Relaxed structures: R-3m LaCuO2(01-12) on I4mm BaSrTi2O6(110) [perovskite (100)]

4 cells of LaCuO2(01-12) on 3 of BaSrTi2O6(110), with [2-1-10] along [1-10]; the film is strained by +2.9% and −1.8% in the plane and −0.2% along its normal. The learned potential PET-MAD placed the film on the substrate, for up to three pairs of terminations. DFT then relaxed up to 6 Å on each side of the interface, with the rest of the substrate held and the rest of the film rigid, and the same atoms of each slab alone.

The interface (15 Ba, 24 Cu, 24 La, 138 O, 15 Sr and 30 Ti atoms), relaxed in r2SCAN+rVV10:
246
Lattice="5.5627 5.5914 0 -11.2119 5.5914 0 0 0 50.4" pbc="T T F"
Ba -2.823 2.816 7.462
Ba 2.768 2.816 7.462
O -5.643 2.867 7.472
O -0.051 2.867 7.472
O -8.493 5.625 7.472
O -2.901 5.625 7.472
O 2.69 5.625 7.472
Ba -2.852 8.408 7.462
O -5.671 8.458 7.472
Sr 0 0.008 7.747
Sr -5.62 5.6 7.747
Sr -0.028 5.6 7.747
O -1.445 1.434 9.381
O 1.347 1.451 9.397
Ti -5.605 2.805 9.369
Ti -0.013 2.805 9.369
O -7.066 4.235 9.394
O -4.256 4.23 9.413
O -1.475 4.235 9.394
O 1.335 4.23 9.413
O 4.117 4.235 9.394
Ti -8.418 5.598 9.369
Ti -2.827 5.598 9.369
Ti 2.765 5.598 9.369
O -7.065 7.025 9.381
O -4.274 7.042 9.397
O -1.474 7.025 9.381
O 1.318 7.042 9.397
Ti -5.634 8.396 9.369
O -4.285 9.822 9.413
Ba -0.02 0.024 11.427
O -5.67 2.838 11.4
Sr -2.814 2.807 11.422
O -0.078 2.839 11.4
Sr 2.778 2.807 11.422
Ba -5.64 5.615 11.427
Ba -0.049 5.615 11.427
O -8.46 5.651 11.399
O -2.868 5.651 11.399
O 2.723 5.651 11.399
O -5.698 8.43 11.4
Sr -2.843 8.399 11.422
O -1.458 1.45 13.351
O 1.331 1.457 13.356
Ti -5.605 2.794 13.356
Ti -0.013 2.795 13.356
O -4.268 4.246 13.361
O 1.324 4.246 13.361
O -7.071 4.253 13.356
O -1.479 4.253 13.356
O 4.112 4.253 13.356
Ti -8.415 5.59 13.356
Ti -2.823 5.59 13.356
Ti 2.768 5.59 13.356
O -7.078 7.042 13.351
O -4.289 7.048 13.356
O -1.487 7.042 13.351
O 1.302 7.049 13.356
Ti -5.633 8.386 13.356
O -4.297 9.837 13.361
Sr -0.007 0.007 15.327
Ba -2.834 2.819 15.327
Ba 2.758 2.819 15.327
O -5.655 2.852 15.327
O -0.064 2.852 15.327
O -8.472 5.64 15.327
Sr -5.627 5.598 15.327
O -2.881 5.64 15.327
Sr -0.036 5.598 15.327
O 2.711 5.64 15.327
O -5.684 8.443 15.327
Ba -2.863 8.411 15.327
O -1.458 1.45 17.304
O 1.331 1.457 17.299
Ti -5.605 2.794 17.299
Ti -0.013 2.795 17.299
O -4.268 4.246 17.294
O 1.324 4.246 17.294
O -7.071 4.253 17.299
O -1.479 4.253 17.299
O 4.112 4.253 17.299
Ti -8.415 5.59 17.299
Ti -2.823 5.59 17.299
Ti 2.768 5.59 17.299
O -7.078 7.042 17.304
O -4.289 7.048 17.299
O -1.487 7.042 17.304
O 1.302 7.049 17.299
Ti -5.633 8.386 17.299
O -4.297 9.837 17.294
Ba -0.024 0.024 19.271
O -5.662 2.845 19.271
Sr -2.817 2.803 19.271
O -0.071 2.845 19.271
Sr 2.774 2.803 19.271
O -8.465 5.647 19.271
Ba -5.644 5.615 19.271
O -2.874 5.647 19.271
Ba -0.053 5.615 19.271
O 2.718 5.647 19.271
O -5.691 8.436 19.271
Sr -2.846 8.394 19.271
O -1.469 1.445 21.234
O -7.079 4.21 21.218
O 1.312 4.249 21.231
O 4.115 4.236 21.224
O -1.529 4.253 21.222
Ti -8.405 5.596 21.236
Ti -2.818 5.631 21.178
Ti 2.765 5.605 21.237
O -7.077 7.013 21.218
O -4.26 7.026 21.235
Ti -5.624 8.405 21.248
O -4.295 9.818 21.241
O 1.316 1.445 21.27
Ti -5.591 2.836 21.281
Ti -0.027 2.813 21.272
O -4.292 4.25 21.291
O -1.492 7.005 21.285
O 1.291 7.061 21.251
Sr -0.069 0.049 23.143
Ba -2.846 2.833 23.228
Ba 2.728 2.847 23.163
O -0.128 2.924 23.182
O -8.378 5.571 23.171
Sr -0.002 5.612 23.202
O 2.72 5.626 23.164
Sr -5.72 5.662 23.228
O -5.647 8.359 23.162
Ba -2.861 8.439 23.245
O -5.661 2.85 23.299
O -2.873 5.628 23.319
O 1.257 1.384 24.861
O 4.16 4.29 24.909
Ti -2.918 5.68 25.124
Ti -8.614 5.763 25.138
O 1.345 6.87 25.057
O -7.038 6.971 25.096
O -4.245 9.774 25.108
O -1.516 1.463 25.204
O 1.295 4.217 25.203
Ti 2.763 5.657 25.169
Ti -5.814 8.57 25.165
Ti 0.017 2.815 25.284
Ti -5.655 2.856 25.342
O -6.975 4.177 25.411
O -1.442 4.225 25.41
O -4.272 6.96 25.35
O -4.16 4.197 25.457
O -1.489 6.941 25.47
O -8.608 5.771 27.016
O -5.881 8.606 27.036
La -2.709 2.69 27.103
La 0.088 5.505 27.078
O 0.432 7.919 27.079
O 0.041 2.7 27.183
La -6.114 6.037 27.22
La -3.294 8.863 27.234
O 2.685 5.657 27.274
Cu 4.012 4.33 27.379
Cu 1.329 1.432 27.515
O -6.892 4.059 28.322
O -1.59 4.369 28.284
O -4.089 6.841 28.278
Cu -2.839 5.607 28.478
Cu -0.037 8.373 28.874
O -6.931 6.875 29.408
O -4.14 9.68 29.404
O -2.927 2.488 29.639
O 0.279 5.718 29.639
Cu -8.211 8.015 29.985
Cu -5.281 10.959 29.983
La -0.508 3.288 30.198
La 2.527 5.826 30.187
Cu -3.982 3.821 30.3
Cu -1.066 6.755 30.302
La -7.573 4.745 30.363
La -4.811 7.555 30.363
O -0.748 0.923 30.827
O 1.851 3.537 30.828
O -5.065 5.102 30.967
O -2.357 7.826 30.968
O -0.491 3.271 32.686
O -7.487 4.669 32.686
O 2.291 6.067 32.686
O -4.706 7.465 32.686
La -0.97 0.953 33.344
La 1.811 3.749 33.344
Cu -1.685 4.444 33.341
La -5.186 5.147 33.344
Cu -8.682 5.842 33.341
Cu 1.096 7.24 33.341
La -2.404 7.942 33.344
Cu -5.9 8.638 33.341
O 1.337 1.423 34
O 4.119 4.219 34
O -2.878 5.617 34
O -0.096 8.413 34
O -1.037 1.034 35.769
O 1.744 3.829 35.769
O -5.252 5.227 35.769
O -2.471 8.023 35.769
La 1.265 1.511 36.427
Cu -2.231 2.206 36.423
La -5.732 2.909 36.427
La 4.046 4.307 36.427
Cu 0.55 5.002 36.423
La -2.951 5.705 36.427
Cu -6.447 6.4 36.423
Cu -3.665 9.196 36.423
O -3.424 3.379 37.082
O -0.643 6.175 37.082
O -7.639 7.573 37.082
O -4.858 10.368 37.082
O 1.189 1.58 38.836
O -5.807 2.978 38.836
O 3.971 4.375 38.836
O -3.026 5.773 38.836
Cu 0.013 2.755 39.506
La -3.508 3.472 39.509
Cu -6.983 4.153 39.506
Cu 2.795 5.551 39.506
La -0.726 6.267 39.509
Cu -4.202 6.949 39.506
La -7.723 7.665 39.509
La -4.942 10.461 39.509
O -1.169 3.929 40.182
O -8.166 5.327 40.182
O 1.612 6.725 40.182
O -5.385 8.123 40.182
O -3.583 3.552 41.883
O -0.802 6.348 41.883
O -7.798 7.746 41.883
O -5.017 10.542 41.883
Cu -0.576 0.572 42.405
Cu 2.205 3.367 42.405
Cu -4.791 4.765 42.405
Cu -2.01 7.561 42.405
La -1.195 3.958 42.512
La -8.192 5.356 42.512
La 1.586 6.754 42.512
La -5.41 8.152 42.512
O -1.77 1.748 43.001
O 1.011 4.544 43.001
O -5.986 5.942 43.001
O -3.204 8.738 43.001

The strained slab of R-3m LaCuO2(01-12) alone (24 Cu, 24 La and 48 O atoms), relaxed in r2SCAN+rVV10:
96
Lattice="5.5627 5.5914 0 -11.2119 5.5914 0 0 0 30.24" pbc="T T F"
O -2.127 4.898 6.961
O -9.123 6.296 6.96
O 0.655 7.693 6.961
O -6.342 9.091 6.961
La -2.704 2.691 7.488
La 0.078 5.486 7.488
La -6.918 6.883 7.487
La -4.139 9.681 7.488
Cu 0.905 1.883 7.562
Cu -6.093 3.28 7.562
Cu 3.685 4.678 7.562
Cu -3.31 6.077 7.562
O -0.304 3.084 8.093
O -7.301 4.482 8.092
O 2.477 5.88 8.093
O -4.518 7.279 8.093
O -2.737 2.723 9.816
O 0.044 5.518 9.816
O -6.953 6.916 9.815
O -4.171 9.713 9.817
La -0.395 3.172 10.488
Cu -3.916 3.895 10.482
La -7.391 4.569 10.488
La 2.387 5.967 10.488
Cu -1.135 6.69 10.482
La -4.611 7.366 10.488
Cu -8.132 8.088 10.481
Cu -5.35 10.885 10.483
O -0.874 0.867 11.157
O 1.908 3.662 11.157
O -5.089 5.061 11.157
O -2.308 7.856 11.157
O -0.493 3.274 12.923
O -7.49 4.672 12.923
O 2.288 6.07 12.923
O -4.708 7.468 12.923
La -0.973 0.956 13.581
La 1.809 3.752 13.581
Cu -1.687 4.447 13.577
La -5.188 5.15 13.581
Cu -8.684 5.845 13.577
Cu 1.094 7.243 13.577
La -2.407 7.945 13.581
Cu -5.903 8.641 13.577
O 1.335 1.426 14.236
O -5.662 2.824 14.236
O 4.117 4.222 14.236
O -2.88 5.62 14.236
O -1.039 1.036 16.005
O 1.742 3.832 16.005
O -5.255 5.23 16.005
O -2.473 8.026 16.005
La 1.262 1.514 16.663
Cu -2.234 2.209 16.66
La -5.734 2.912 16.663
La 4.044 4.31 16.663
Cu 0.548 5.005 16.66
La -2.953 5.708 16.663
Cu -6.449 6.403 16.66
Cu -3.668 9.199 16.66
O -3.426 3.382 17.318
O -0.645 6.178 17.318
O -7.642 7.576 17.318
O -4.86 10.371 17.318
O 1.187 1.583 19.073
O -5.81 2.98 19.073
O 3.968 4.378 19.073
O -3.028 5.776 19.073
Cu 0.011 2.758 19.743
La -3.51 3.475 19.745
Cu -6.986 4.156 19.743
Cu 2.792 5.554 19.743
La -0.729 6.27 19.745
Cu -4.204 6.952 19.743
La -7.726 7.668 19.745
La -4.944 10.464 19.745
O -1.172 3.932 20.418
O -8.168 5.33 20.418
O 1.609 6.728 20.418
O -5.387 8.126 20.418
O -3.585 3.555 22.119
O -0.804 6.351 22.119
O -7.801 7.749 22.119
O -5.019 10.545 22.119
Cu -0.579 0.575 22.642
Cu 2.203 3.37 22.642
Cu -4.794 4.768 22.642
Cu -2.013 7.564 22.642
La -1.197 3.961 22.749
La -8.194 5.359 22.749
La 1.584 6.757 22.749
La -5.413 8.155 22.749
O -1.773 1.751 23.237
O 1.009 4.547 23.237
O -5.988 5.945 23.237
O -3.207 8.741 23.237

The interface (15 Ba, 24 Cu, 24 La, 138 O, 15 Sr and 30 Ti atoms), relaxed in r2SCAN+rVV10:
246
Lattice="5.5627 5.5914 0 -11.2119 5.5914 0 0 0 50.4" pbc="T T F"
O -1.54 1.434 7.111
O 1.283 1.476 7.117
O -7.153 4.243 7.123
O -4.326 4.208 7.105
O -1.562 4.243 7.123
O 1.266 4.208 7.105
O 4.03 4.243 7.123
O -7.16 7.026 7.111
O -1.569 7.026 7.111
O -4.337 7.067 7.117
O 1.254 7.067 7.117
O -4.354 9.8 7.105
Ti -5.534 2.826 7.221
Ti 0.057 2.826 7.221
Ti -8.352 5.622 7.224
Ti -2.761 5.622 7.224
Ti 2.831 5.622 7.224
Ti -5.563 8.417 7.221
Sr -2.791 2.828 8.945
Sr 2.8 2.828 8.945
Sr -2.82 8.42 8.945
Ba -0.007 0.033 9.024
Ba -5.628 5.625 9.024
Ba -0.036 5.625 9.024
O -5.682 2.837 9.08
O -0.091 2.837 9.08
O -8.48 5.633 9.082
O -2.889 5.633 9.082
O 2.703 5.633 9.082
O -5.711 8.428 9.08
O -1.488 1.436 11.048
O -7.108 7.027 11.048
O -1.517 7.027 11.048
O 1.296 1.448 11.065
Ti -5.557 2.813 11.074
Ti 0.034 2.813 11.074
O -4.3 4.233 11.063
O 1.292 4.233 11.063
O -7.094 4.255 11.054
O -1.503 4.255 11.054
O 4.089 4.255 11.054
Ti -8.366 5.611 11.074
Ti -2.775 5.611 11.074
Ti 2.817 5.611 11.074
O -4.325 7.039 11.065
O 1.267 7.039 11.065
Ti -5.586 8.404 11.074
O -4.329 9.825 11.063
Sr -0.007 0.007 13.02
Ba -2.834 2.819 13.02
Ba 2.758 2.819 13.02
O -5.655 2.852 13.02
O -0.064 2.852 13.02
O -8.472 5.64 13.02
Sr -5.627 5.598 13.02
O -2.881 5.64 13.02
Sr -0.036 5.598 13.02
O 2.711 5.64 13.02
O -5.684 8.443 13.02
Ba -2.863 8.411 13.02
O -1.458 1.45 14.996
O 1.331 1.457 14.991
Ti -5.605 2.794 14.991
Ti -0.013 2.795 14.991
O -4.268 4.246 14.986
O 1.324 4.246 14.986
O -7.071 4.253 14.991
O -1.479 4.253 14.991
O 4.112 4.253 14.991
Ti -8.415 5.59 14.991
Ti -2.823 5.59 14.991
Ti 2.768 5.59 14.991
O -7.078 7.042 14.996
O -4.289 7.048 14.991
O -1.487 7.042 14.996
O 1.302 7.049 14.991
Ti -5.633 8.386 14.991
O -4.297 9.837 14.986
Ba -0.024 0.024 16.963
O -5.662 2.845 16.963
Sr -2.817 2.803 16.963
O -0.071 2.845 16.963
Sr 2.774 2.803 16.963
O -8.465 5.647 16.963
Ba -5.644 5.615 16.963
O -2.874 5.647 16.963
Ba -0.053 5.615 16.963
O 2.718 5.647 16.963
O -5.691 8.436 16.963
Sr -2.846 8.394 16.963
O -1.458 1.45 18.93
O 1.331 1.457 18.935
Ti -5.605 2.794 18.935
Ti -0.013 2.795 18.935
O -4.268 4.246 18.94
O 1.324 4.246 18.94
O -7.071 4.253 18.935
O -1.479 4.253 18.935
O 4.112 4.253 18.935
Ti -8.415 5.59 18.935
Ti -2.823 5.59 18.935
Ti 2.768 5.59 18.935
O -7.078 7.042 18.93
O -4.289 7.048 18.935
O -1.487 7.042 18.93
O 1.302 7.049 18.935
Ti -5.633 8.386 18.935
O -4.297 9.837 18.94
Ba -2.824 2.81 20.845
O -5.665 2.858 20.842
O -2.887 5.649 20.842
Sr -0.012 0.01 20.908
O -0.019 2.823 20.926
Ba 2.757 2.819 20.922
Sr -5.637 5.605 20.856
Sr -0.039 5.602 20.856
O 2.74 5.596 20.926
O -8.498 5.666 20.936
Ba -2.883 8.43 20.864
O -5.708 8.472 20.937
O -4.241 4.219 22.758
O -7.061 4.253 22.826
O -1.439 4.251 22.778
Ti -2.824 5.601 22.832
O -4.287 7.04 22.826
O -1.46 7.015 22.785
O 1.304 7.009 22.778
Ti -0.052 8.387 22.832
O -1.438 1.431 22.864
Ti -0.059 2.822 22.94
Ti 2.741 5.636 22.94
O -4.296 9.843 22.925
O 1.341 4.229 22.999
Ti -8.437 5.592 22.971
O -7.079 7.05 22.973
Ti -5.649 8.394 22.971
O 1.343 1.46 23.054
O 4.111 4.243 23.055
Sr -2.904 2.89 24.531
Sr -2.796 8.342 24.54
O -5.599 2.81 24.69
Sr 2.716 2.858 24.714
Ba -5.558 5.527 24.674
O -2.84 5.584 24.69
Ba -0.136 5.698 24.769
Ba -0.045 0.043 24.915
O -0.32 2.924 24.887
O 2.637 5.898 24.887
O -8.369 5.484 24.962
O -5.522 8.343 24.963
O 1.765 3.808 26.925
O -2.578 8.127 26.986
O -1.008 1.003 27.261
O -5.352 5.325 27.27
La -0.492 3.259 27.455
La -7.651 4.817 27.528
La 2.301 6.068 27.455
La -4.856 7.628 27.526
Cu -1.385 6.941 27.639
Cu -4.129 4.108 27.716
Cu -8.362 8.319 27.82
O -2.881 2.868 28.024
O -0.134 5.697 28.038
Cu -5.559 11.094 28.105
O -7.158 7.121 28.285
O -4.316 9.857 28.322
O -0.394 3.195 29.854
O -7.396 4.589 29.895
O 2.366 5.97 29.853
O -4.628 7.372 29.894
Cu 0.779 1.983 30.491
La -2.721 2.709 30.534
Cu -6.198 3.409 30.517
Cu 3.584 4.803 30.49
La 0.033 5.531 30.524
Cu -3.44 6.181 30.517
La -6.92 6.885 30.624
La -4.098 9.64 30.659
O -2.265 5.019 31.212
O 0.533 7.831 31.212
O -9.275 6.433 31.252
O -6.481 9.242 31.252
O -2.635 2.629 33.01
O 0.147 5.425 33.01
O -6.85 6.822 33.01
O -4.069 9.618 33.01
Cu -1.456 1.441 33.664
Cu 1.326 4.236 33.664
La -2.169 4.933 33.668
Cu -5.671 5.634 33.664
La -9.166 6.331 33.668
La 0.612 7.729 33.668
Cu -2.89 8.43 33.664
La -6.384 9.127 33.668
O -0.277 0.254 34.323
O 2.505 3.05 34.323
O -4.492 4.448 34.323
O -1.711 7.243 34.323
O -2.088 4.867 36.092
O -9.085 6.265 36.092
O 0.693 7.663 36.092
O -6.304 9.06 36.092
Cu -0.909 3.679 36.747
Cu -7.906 5.076 36.747
Cu 1.872 6.474 36.747
Cu -5.125 7.872 36.747
La -0.189 0.182 36.75
La 2.593 2.977 36.75
La -4.404 4.375 36.75
La -1.623 7.171 36.75
O 0.27 2.492 37.406
O -6.727 3.89 37.406
O 3.051 5.288 37.406
O -3.946 6.686 37.406
O -0.12 0.106 39.16
O 2.662 2.902 39.16
O -4.335 4.3 39.16
O -1.554 7.096 39.16
La 0.362 2.409 39.833
Cu -3.154 3.13 39.83
La -6.634 3.806 39.833
La 3.144 5.204 39.833
Cu -0.372 5.926 39.83
La -3.853 6.602 39.833
Cu -7.369 7.324 39.83
Cu -4.588 10.12 39.83
O -1.973 1.954 40.505
O 0.808 4.749 40.505
O -6.188 6.147 40.505
O -3.407 8.943 40.505
O 0.444 2.334 42.207
O -6.553 3.732 42.207
O 3.225 5.13 42.207
O -3.772 6.527 42.207
Cu -2.553 5.325 42.729
Cu -9.549 6.723 42.729
Cu 0.229 8.121 42.729
Cu -6.768 9.519 42.729
La -1.944 1.928 42.836
La 0.837 4.724 42.836
La -6.159 6.122 42.836
La -3.378 8.917 42.836
O -1.37 4.137 43.324
O -8.366 5.535 43.324
O 1.412 6.933 43.324
O -5.585 8.331 43.324
